Relaxed structures from a DFT study of the reaction AlMe3 → AlMe2* + Me* (dissociative adsorption) on bare α-Al2O3(0001)

They can include metastable forms, forms that only their symmetry keeps from distorting, and reference structures, such as a clean host or a free molecule. Many lattices were held, and may come from another functional. Learned potentials proposed many of the starting structures, and made any amorphous part.

A slab (57 Al, 3 C, 9 H and 84 O atoms), relaxed in r2SCAN+rVV10 with the first 35 atoms held:
153
Lattice="12.5758 0 0 -6.2879 10.891 0 0 0 25" pbc="T T F"
Al 0.001 0 6
Al 8.085 1.556 6
Al 3.594 3.112 6
Al -0.897 4.668 6
Al 7.187 6.224 6
Al 2.696 7.78 6
Al -1.796 9.335 6
O 11.002 0.59 6.137
O 1.299 1.069 6.137
O 3.871 1.453 6.137
O 6.511 2.146 6.137
O 9.383 2.625 6.137
O -0.621 3.009 6.137
O 2.019 3.702 6.137
O 4.892 4.181 6.137
O 7.464 4.565 6.137
O -2.472 5.258 6.137
O 0.401 5.737 6.137
O 2.972 6.121 6.137
O 5.612 6.814 6.137
O -4.091 7.293 6.137
O -1.519 7.677 6.137
O 1.121 8.369 6.137
O 3.994 8.848 6.137
O 6.565 9.233 6.137
O -3.37 9.925 6.137
O -0.498 10.404 6.137
O 2.074 10.789 6.137
Al 5.391 1.038 7.002
Al 0.899 2.594 7.002
Al 8.984 4.149 7.002
Al 4.492 5.705 7.002
Al 0.001 7.261 7.002
Al -4.491 8.817 7.002
Al 3.594 10.373 7.002
Al 2.696 0.519 7.287
Al 10.786 2.067 7.275
Al 6.281 3.631 7.279
Al 1.8 5.186 7.283
Al -2.69 6.749 7.284
Al 5.387 8.304 7.284
Al 0.899 9.846 7.279
O 4.272 0.063 8.279
O 6.78 0.552 8.262
O 9.596 0.95 8.268
O -0.213 1.625 8.277
O 2.298 2.118 8.278
O 5.107 2.488 8.278
O 7.882 3.171 8.272
O 10.386 3.678 8.283
O 0.619 4.045 8.275
O 3.393 4.725 8.278
O 5.925 5.221 8.305
O 8.682 5.595 8.294
O -1.128 6.271 8.294
O 1.398 6.775 8.278
O 4.216 7.142 8.275
O 6.966 7.86 8.275
O -3.096 8.341 8.284
O -0.294 8.698 8.272
O 2.482 9.395 8.271
O 4.994 9.908 8.284
O -4.779 10.275 8.287
Al 8.066 1.526 9.116
Al -0.001 0.016 9.191
Al 3.596 3.105 9.178
Al -0.869 4.654 9.188
Al 7.186 6.282 9.18
Al 2.7 7.771 9.175
Al -1.795 9.334 9.182
Al 8.992 4.134 9.485
Al 5.377 1.027 9.609
Al 0.912 2.591 9.587
Al 4.498 5.698 9.589
Al -0.009 7.26 9.588
Al -4.495 8.846 9.598
Al 3.611 10.356 9.614
O 8.377 0.123 10.413
O 6.709 2.056 10.429
O 3.814 8.714 10.432
O -0.687 10.282 10.444
O 11.159 0.517 10.479
O 1.102 0.986 10.496
O 3.866 1.667 10.468
O 9.208 2.561 10.527
O -0.6 3.223 10.464
O 2.201 3.592 10.475
O 4.723 4.077 10.48
O -2.377 5.108 10.532
O 0.193 5.633 10.476
O 2.987 6.314 10.472
O 5.817 6.667 10.488
O 8.283 7.205 10.465
O -1.523 7.882 10.482
O 1.291 8.248 10.46
O 6.56 9.456 10.478
O -3.199 9.829 10.493
O 7.59 4.658 10.616
Al 2.697 0.526 11.501
Al 10.802 2.077 11.49
Al 6.255 3.588 11.495
Al 1.809 5.186 11.477
Al -2.704 6.794 11.521
Al 5.356 8.346 11.502
Al 0.917 9.836 11.462
Al 8.068 1.477 11.629
Al 3.6 3.088 11.76
Al -0.888 4.664 11.792
Al 7.177 6.262 11.809
Al 2.706 7.814 11.757
Al -1.781 9.378 11.769
Al 6.236 10.886 11.783
Al 8.976 4.213 12.071
O 6.913 0.448 12.479
O 10.509 3.552 12.548
O -0.434 1.532 12.649
O 2.469 2.006 12.638
O 5.129 2.656 12.611
O 0.631 4.244 12.63
O 3.204 4.619 12.621
O 6.072 5.09 12.626
O 8.711 5.832 12.601
O -1.287 6.207 12.614
O 1.586 6.674 12.606
O 4.219 7.355 12.617
O 6.77 7.787 12.64
O -2.921 8.274 12.635
O -0.27 8.927 12.629
O 2.321 9.347 12.556
O 5.077 9.817 12.579
O -4.792 10.498 12.637
O 4.12 0.005 12.652
O 7.787 3.018 12.68
O 9.443 1.124 12.82
Al 0.889 2.581 12.784
Al 4.494 5.697 12.762
Al 0.015 7.27 12.777
Al -4.5 8.847 12.816
Al 5.428 1.03 13.068
Al 3.571 10.293 13.35
Al 8.503 2.099 14.169
H 5.95 2.03 14.729
H 6.612 0.302 14.87
C 6.799 1.375 15.04
H 10.669 2.975 15.192
C 3.606 10.296 15.308
C 9.607 3.088 15.426
H 9.39 4.163 15.381
H 10.723 0.008 15.698
H 3.778 9.268 15.655
H 2.698 10.634 15.822
H 6.749 1.494 16.129
H 9.447 2.763 16.46

A slab (57 Al, 3 C, 9 H and 84 O atoms), relaxed in r2SCAN+rVV10 with the first 35 atoms held:
153
Lattice="12.5758 0 0 -6.2879 10.891 0 0 0 25" pbc="T T F"
Al 0.001 0 6
Al 8.085 1.556 6
Al 3.594 3.112 6
Al -0.897 4.668 6
Al 7.187 6.224 6
Al 2.696 7.78 6
Al -1.796 9.335 6
O 11.002 0.59 6.137
O 1.299 1.069 6.137
O 3.871 1.453 6.137
O 6.511 2.146 6.137
O 9.383 2.625 6.137
O -0.621 3.009 6.137
O 2.019 3.702 6.137
O 4.892 4.181 6.137
O 7.464 4.565 6.137
O -2.472 5.258 6.137
O 0.401 5.737 6.137
O 2.972 6.121 6.137
O 5.612 6.814 6.137
O -4.091 7.293 6.137
O -1.519 7.677 6.137
O 1.121 8.369 6.137
O 3.994 8.848 6.137
O 6.565 9.233 6.137
O -3.37 9.925 6.137
O -0.498 10.404 6.137
O 2.074 10.788 6.137
Al 5.39 1.038 7.002
Al 0.899 2.594 7.002
Al 8.984 4.149 7.002
Al 4.492 5.705 7.002
Al 0.001 7.261 7.002
Al -4.49 8.817 7.002
Al 3.594 10.373 7.002
Al 2.697 0.52 7.283
Al 10.78 2.075 7.271
Al 6.287 3.633 7.281
Al 1.8 5.187 7.282
Al -2.695 6.743 7.282
Al 5.389 8.296 7.282
Al 0.899 9.852 7.282
O 4.274 0.061 8.292
O 6.782 0.556 8.276
O 9.591 0.928 8.266
O -0.207 1.618 8.267
O 2.305 2.114 8.285
O 5.097 2.487 8.288
O 7.861 3.179 8.269
O 10.382 3.678 8.267
O 0.62 4.051 8.269
O 3.382 4.734 8.276
O 5.889 5.229 8.276
O 8.696 5.606 8.285
O -1.112 6.297 8.276
O 1.403 6.791 8.288
O 4.206 7.152 8.276
O 6.978 7.838 8.288
O -3.086 8.338 8.292
O -0.287 8.716 8.292
O 2.476 9.395 8.285
O 4.996 9.886 8.269
O -4.769 10.263 8.276
Al 8.074 1.553 9.143
Al -0.894 4.679 9.143
Al -6.279 10.883 9.142
Al 3.596 3.126 9.19
Al 7.174 6.219 9.189
Al 2.707 7.771 9.189
Al -1.796 9.335 9.193
Al 5.374 1.039 9.583
Al 0.931 2.593 9.589
Al 8.968 4.176 9.589
Al 4.492 5.705 9.579
Al 0.01 7.274 9.583
Al -4.483 8.802 9.583
Al 3.578 10.346 9.589
O 11.188 0.474 10.4
O 9.19 2.523 10.402
O -0.613 3.228 10.401
O 8.376 0.128 10.475
O 1.092 0.966 10.475
O 3.866 1.656 10.506
O 6.673 2.033 10.468
O 2.213 3.598 10.456
O 4.705 4.095 10.488
O 7.457 4.785 10.456
O -2.28 5.13 10.475
O 0.221 5.652 10.467
O 2.991 6.326 10.488
O 5.781 6.695 10.488
O 8.312 7.187 10.505
O -1.495 7.878 10.504
O 1.299 8.272 10.505
O 3.806 8.732 10.454
O 6.583 9.43 10.467
O -3.208 9.804 10.504
O -0.684 10.325 10.504
Al 10.781 2.074 11.168
Al 2.66 0.54 11.51
Al 6.292 3.637 11.475
Al 1.801 5.181 11.476
Al -2.694 6.702 11.509
Al 5.384 8.299 11.475
Al 0.935 9.874 11.51
Al 8.085 1.576 11.711
Al -0.879 4.659 11.71
Al 6.271 10.881 11.71
Al 3.546 3.103 11.785
Al 7.219 6.188 11.783
Al 2.711 7.826 11.783
Al -1.796 9.336 11.775
O 6.991 0.477 12.633
O 9.662 1.195 12.575
O -0.477 1.546 12.576
O 2.378 2.024 12.649
O 5.097 2.697 12.62
O 7.716 3.095 12.557
O -1.998 3.484 12.575
O 0.62 4.218 12.556
O 3.182 4.638 12.636
O 6.072 5.105 12.635
O 8.737 5.717 12.648
O -1.285 6.155 12.633
O 1.584 6.686 12.62
O 4.223 7.374 12.635
O 6.796 7.734 12.62
O -2.911 8.209 12.639
O -0.262 8.933 12.639
O 2.361 9.376 12.648
O 5.14 9.801 12.554
O -4.806 10.484 12.634
O -2.214 10.865 12.639
Al 5.391 1.036 12.694
Al 4.492 5.706 12.682
Al -0.001 7.261 12.697
Al -4.49 8.819 12.695
Al 0.832 2.617 13.133
Al 8.995 4.081 13.127
Al 3.649 10.416 13.135
Al 10.776 2.076 13.845
C 10.523 0.191 15.057
C -0.047 2.784 15.057
C 9.296 3.219 15.055
H 1.053 2.684 15.219
H 8.825 4.223 15.192
H 3.634 10.155 15.218
H 8.49 2.525 15.309
H -0.249 3.826 15.315
H 5.25 10.766 15.312
H 10.121 0.79 15.881
H -0.385 2.146 15.882
H 9.999 3.262 15.894

A slab (57 Al, 3 C, 9 H and 84 O atoms), relaxed in r2SCAN+rVV10 with the first 35 atoms held:
153
Lattice="12.5758 0 0 -6.2879 10.891 0 0 0 25" pbc="T T F"
Al 0.001 0 6
Al 8.085 1.556 6
Al 3.594 3.112 6
Al -0.897 4.668 6
Al 7.187 6.224 6
Al 2.696 7.78 6
Al -1.796 9.335 6
O 11.002 0.59 6.137
O 1.299 1.069 6.137
O 3.871 1.453 6.137
O 6.511 2.146 6.137
O 9.383 2.625 6.137
O -0.621 3.009 6.137
O 2.019 3.702 6.137
O 4.892 4.181 6.137
O 7.464 4.565 6.137
O -2.472 5.258 6.137
O 0.401 5.737 6.137
O 2.972 6.121 6.137
O 5.612 6.814 6.137
O -4.091 7.293 6.137
O -1.519 7.677 6.137
O 1.121 8.369 6.137
O 3.994 8.848 6.137
O 6.565 9.233 6.137
O -3.37 9.925 6.137
O -0.498 10.404 6.137
O 2.074 10.789 6.137
Al 5.391 1.038 7.002
Al 0.899 2.594 7.002
Al 8.984 4.149 7.002
Al 4.492 5.705 7.002
Al 0.001 7.261 7.002
Al -4.491 8.817 7.002
Al 3.594 10.373 7.002
Al 2.699 0.521 7.281
Al 10.78 2.078 7.272
Al 6.288 3.633 7.282
Al 1.799 5.185 7.283
Al -2.695 6.742 7.282
Al 5.39 8.294 7.279
Al 0.898 9.852 7.28
O 4.278 0.062 8.288
O 6.787 0.555 8.277
O 9.592 0.927 8.27
O -0.211 1.62 8.272
O 2.305 2.115 8.282
O 5.101 2.487 8.285
O 7.864 3.177 8.27
O 10.383 3.678 8.273
O 0.615 4.047 8.279
O 3.382 4.733 8.276
O 5.887 5.232 8.272
O 8.699 5.606 8.285
O -1.115 6.294 8.28
O 1.4 6.787 8.285
O 4.204 7.154 8.277
O 6.975 7.842 8.282
O -3.085 8.341 8.286
O -0.286 8.714 8.289
O 2.477 9.394 8.284
O 4.995 9.885 8.267
O -4.768 10.262 8.273
Al 8.075 1.554 9.147
Al -6.275 10.882 9.134
Al 3.598 3.123 9.185
Al -0.897 4.682 9.166
Al 7.177 6.223 9.18
Al 2.701 7.768 9.182
Al -1.793 9.336 9.188
Al 5.382 1.043 9.584
Al 0.929 2.595 9.594
Al 8.965 4.178 9.599
Al 4.493 5.702 9.58
Al 0.004 7.266 9.585
Al -4.479 8.806 9.581
Al 3.579 10.342 9.577
O 11.192 0.46 10.401
O 9.199 2.52 10.408
O -0.628 3.226 10.428
O 7.447 4.791 10.441
O 8.388 0.125 10.484
O 1.105 0.96 10.461
O 3.876 1.661 10.493
O 6.686 2.033 10.468
O 2.214 3.596 10.454
O 4.71 4.094 10.488
O -2.283 5.111 10.5
O 0.209 5.648 10.474
O 2.985 6.325 10.484
O 5.777 6.702 10.482
O 8.308 7.198 10.484
O -1.499 7.878 10.499
O 1.3 8.268 10.492
O 3.808 8.739 10.465
O 6.579 9.433 10.465
O -3.199 9.811 10.495
O -0.676 10.323 10.494
Al 10.78 2.056 11.145
Al 2.682 0.543 11.501
Al 6.315 3.644 11.485
Al 1.783 5.17 11.471
Al -2.703 6.704 11.508
Al 5.386 8.296 11.47
Al 0.923 9.873 11.489
Al 8.095 1.602 11.723
Al -6.274 10.875 11.694
Al 3.57 3.109 11.773
Al -0.919 4.636 11.771
Al 7.213 6.202 11.764
Al 2.699 7.795 11.765
Al -1.792 9.337 11.768
O -0.415 1.564 12.525
O 7.012 0.477 12.634
O 9.695 1.171 12.567
O 2.418 2.021 12.637
O 5.116 2.701 12.619
O 7.747 3.118 12.557
O 0.616 4.211 12.555
O 3.183 4.638 12.633
O 6.074 5.117 12.632
O 8.722 5.76 12.6
O -1.296 6.159 12.645
O 1.574 6.674 12.617
O 4.218 7.377 12.631
O 6.788 7.749 12.61
O -2.905 8.221 12.636
O -0.26 8.93 12.628
O 2.33 9.337 12.643
O 5.159 9.818 12.584
O -4.788 10.483 12.628
O -2.191 10.871 12.631
Al 5.412 1.042 12.723
Al 4.492 5.707 12.703
Al -0.008 7.256 12.708
Al -4.484 8.816 12.719
O 10.542 3.476 12.76
Al 3.616 10.375 13.017
Al 0.901 2.631 13.166
Al 8.91 4.187 13.306
Al 10.931 1.985 13.775
H 3.417 10.63 15.018
C 10.538 0.487 15.103
C 0.106 2.735 15.064
H 0.858 3.519 15.261
C 8.998 4.005 15.266
H -0.785 3.272 15.438
H 5.144 10.802 15.357
H 9.14 2.997 15.681
H 8.026 4.324 15.663
H 9.754 4.654 15.724
H 0.309 1.923 15.767
H 10.201 0.975 16.026

A slab (57 Al, 3 C, 9 H and 84 O atoms), relaxed in r2SCAN+rVV10 with the first 35 atoms held:
153
Lattice="12.5758 0 0 -6.2879 10.891 0 0 0 25" pbc="T T F"
Al 0.001 0 6
Al 8.085 1.556 6
Al 3.594 3.112 6
Al -0.897 4.668 6
Al 7.187 6.224 6
Al 2.696 7.78 6
Al -1.796 9.335 6
O 11.002 0.59 6.137
O 1.299 1.069 6.137
O 3.871 1.453 6.137
O 6.511 2.146 6.137
O 9.383 2.625 6.137
O -0.621 3.009 6.137
O 2.019 3.702 6.137
O 4.892 4.181 6.137
O 7.464 4.565 6.137
O -2.472 5.258 6.137
O 0.401 5.737 6.137
O 2.972 6.121 6.137
O 5.612 6.814 6.137
O -4.091 7.293 6.137
O -1.519 7.677 6.137
O 1.121 8.369 6.137
O 3.994 8.848 6.137
O 6.565 9.233 6.137
O -3.37 9.925 6.137
O -0.498 10.404 6.137
O 2.074 10.788 6.137
Al 5.39 1.038 7.002
Al 0.899 2.594 7.002
Al 8.984 4.149 7.002
Al 4.492 5.705 7.002
Al 0.001 7.261 7.002
Al -4.49 8.817 7.002
Al 3.594 10.373 7.002
Al 2.697 0.52 7.283
Al 10.783 2.073 7.273
Al 6.286 3.633 7.279
Al 1.8 5.186 7.282
Al -2.695 6.744 7.281
Al 5.389 8.298 7.284
Al 0.899 9.85 7.281
O 4.276 0.058 8.287
O 6.782 0.555 8.273
O 9.594 0.93 8.272
O -0.208 1.617 8.274
O 2.303 2.112 8.284
O 5.101 2.486 8.281
O 7.861 3.179 8.267
O 10.38 3.678 8.27
O 0.617 4.049 8.27
O 3.385 4.733 8.273
O 5.892 5.231 8.277
O 8.695 5.606 8.284
O -1.114 6.293 8.277
O 1.402 6.787 8.286
O 4.206 7.153 8.277
O 6.975 7.842 8.285
O -3.088 8.338 8.289
O -0.287 8.712 8.288
O 2.477 9.395 8.282
O 4.995 9.892 8.279
O -4.769 10.267 8.281
Al 8.071 1.551 9.135
Al -0.894 4.678 9.146
Al 3.599 3.121 9.181
Al 7.174 6.225 9.183
Al 2.704 7.771 9.186
Al -1.796 9.333 9.188
Al -6.274 10.884 9.167
Al 5.376 1.032 9.582
Al 0.935 2.595 9.6
Al 8.965 4.178 9.577
Al 4.49 5.706 9.581
Al 0.01 7.266 9.584
Al -4.488 8.812 9.585
Al 3.581 10.346 9.594
O 11.194 0.488 10.429
O 9.176 2.526 10.401
O -0.619 3.221 10.407
O 2.224 3.603 10.441
O 8.366 0.121 10.462
O 1.078 0.978 10.501
O 3.878 1.654 10.483
O 6.678 2.034 10.465
O 4.714 4.093 10.482
O 7.462 4.782 10.465
O -2.288 5.121 10.483
O 0.216 5.64 10.467
O 2.989 6.322 10.488
O 5.783 6.7 10.485
O 8.308 7.189 10.493
O -1.5 7.872 10.493
O 1.299 8.262 10.494
O 3.806 8.733 10.455
O 6.585 9.443 10.475
O -3.206 9.807 10.499
O -0.681 10.312 10.495
Al 10.764 2.085 11.144
Al 2.668 0.546 11.509
Al 6.29 3.636 11.47
Al 1.797 5.158 11.485
Al -2.689 6.712 11.489
Al 5.383 8.32 11.472
Al 0.928 9.854 11.502
Al 8.065 1.553 11.695
Al -0.861 4.637 11.721
Al -0.016 0.035 11.772
Al 3.564 3.1 11.764
Al 7.198 6.213 11.766
Al 2.706 7.803 11.774
Al -1.794 9.331 11.768
O 9.649 1.136 12.526
O 6.983 0.462 12.63
O 2.426 2.014 12.6
O 5.115 2.694 12.61
O 7.721 3.071 12.584
O 10.541 3.467 12.565
O 0.624 4.179 12.556
O 3.193 4.629 12.633
O 6.077 5.107 12.632
O 8.719 5.763 12.643
O -1.294 6.137 12.633
O 1.579 6.667 12.619
O 4.223 7.373 12.635
O 6.791 7.748 12.617
O -2.913 8.208 12.628
O -0.267 8.91 12.632
O 2.34 9.344 12.639
O 5.137 9.81 12.555
O -4.795 10.491 12.645
O -2.205 10.853 12.636
Al 5.387 1.032 12.725
Al 4.494 5.705 12.705
Al -0.005 7.24 12.728
Al -4.488 8.827 12.702
O -0.462 1.581 12.764
Al 8.975 4.129 13.017
Al 3.627 10.354 13.17
Al 0.97 2.638 13.307
Al 10.627 1.995 13.773
H 9.275 4.179 15.011
C 10.401 0.108 15.068
C 9.525 3.088 15.1
C 0.786 2.648 15.269
H 4.476 9.979 15.276
H 11.281 0.664 15.443
H 8.589 2.593 15.373
H 1.009 1.673 15.718
H -0.165 2.993 15.702
H 1.531 3.355 15.657
H 9.584 0.307 15.766
H 10.13 3.156 16.013
